Relaxed crystal structures

CoNi3Si4 (P21/m), relaxed in r2SCAN:
{"group": "P2_1/m", "cell": {"a": 5.123, "b": 3.259, "c": 11.304, "beta": 90.16}, "sites": [["Co", "2e", 0.0051, 0.25, 0.1546], ["Ni", "2e", 0.0079, 0.25, 0.654], ["Ni", "2e", 0.506, 0.25, 0.0947], ["Ni", "2e", 0.507, 0.25, 0.5963], ["Si", "2e", 0.1712, 0.25, 0.9612], ["Si", "2e", 0.1805, 0.25, 0.4609], ["Si", "2e", 0.6812, 0.25, 0.2866], ["Si", "2e", 0.691, 0.25, 0.7926]]}

Co2AlSi2 (P-3m1), relaxed in PBEsol:
{"group": "P-3m1", "cell": {"a": 3.895, "c": 4.582}, "sites": [["Co", "2d", "1/3", "2/3", 0.1615], ["Al", "1a", 0, 0, 0], ["Si", "2d", "1/3", "2/3", 0.6521]]}

Dy2CoSi2 (C2/m), relaxed in r2SCAN:
{"group": "C2/m", "cell": {"a": 10.362, "b": 4.15, "c": 9.983, "beta": 119.24}, "sites": [["Dy", "4i", 0.0021, 0, 0.3289], ["Dy", "4i", 0.1882, 0, 0.1025], ["Co", "4i", 0.2723, 0, 0.6264], ["Si", "4i", 0.3464, 0, 0.4344], ["Si", "4i", 0.499, 0, 0.126]]}

Pr (Fm-3m), no spin, relaxed in r2SCAN:
{"group": "Fm-3m", "cell": {"a": 5.273}, "sites": [["Pr", "4a", 0, 0, 0]]}

HoCo2Si2 (I4/mmm), relaxed in r2SCAN:
{"group": "I4/mmm", "cell": {"a": 3.836, "c": 9.68}, "sites": [["Ho", "2a", 0, 0, 0], ["Co", "4d", 0, 0.5, 0.25], ["Si", "4e", 0, 0, 0.3713]]}

TbCoSi (Pnma), relaxed in r2SCAN:
{"group": "Pnma", "cell": {"a": 7, "b": 4.243, "c": 6.739}, "sites": [["Tb", "4c", 0.0252, 0.25, 0.1864], ["Co", "4c", 0.3537, 0.25, 0.9304], ["Si", "4c", 0.1911, 0.25, 0.6087]]}

Er2Co3Si5 (C2/c), relaxed in r2SCAN:
{"group": "C2/c", "cell": {"a": 10.621, "b": 11.304, "c": 5.443, "beta": 118.58}, "sites": [["Er", "8f", 0.2333, 0.1362, 0.2353], ["Co", "4e", 0, 0.5038, 0.25], ["Co", "8f", 0.099, 0.1384, 0.6273], ["Si", "4e", 0, 0.012, 0.25], ["Si", "4e", 0, 0.2698, 0.25], ["Si", "4e", 0, 0.7144, 0.25], ["Si", "8f", 0.163, 0.401, 0.1652]]}

TbCoSi (P4/nmm), relaxed in r2SCAN:
{"group": "P4/nmm", "origin": 2, "cell": {"a": 4.017, "c": 6.541}, "sites": [["Tb", "2c", 0.25, 0.25, 0.3133], ["Co", "2a", 0.75, 0.25, 0], ["Si", "2c", 0.25, 0.25, 0.8154]]}
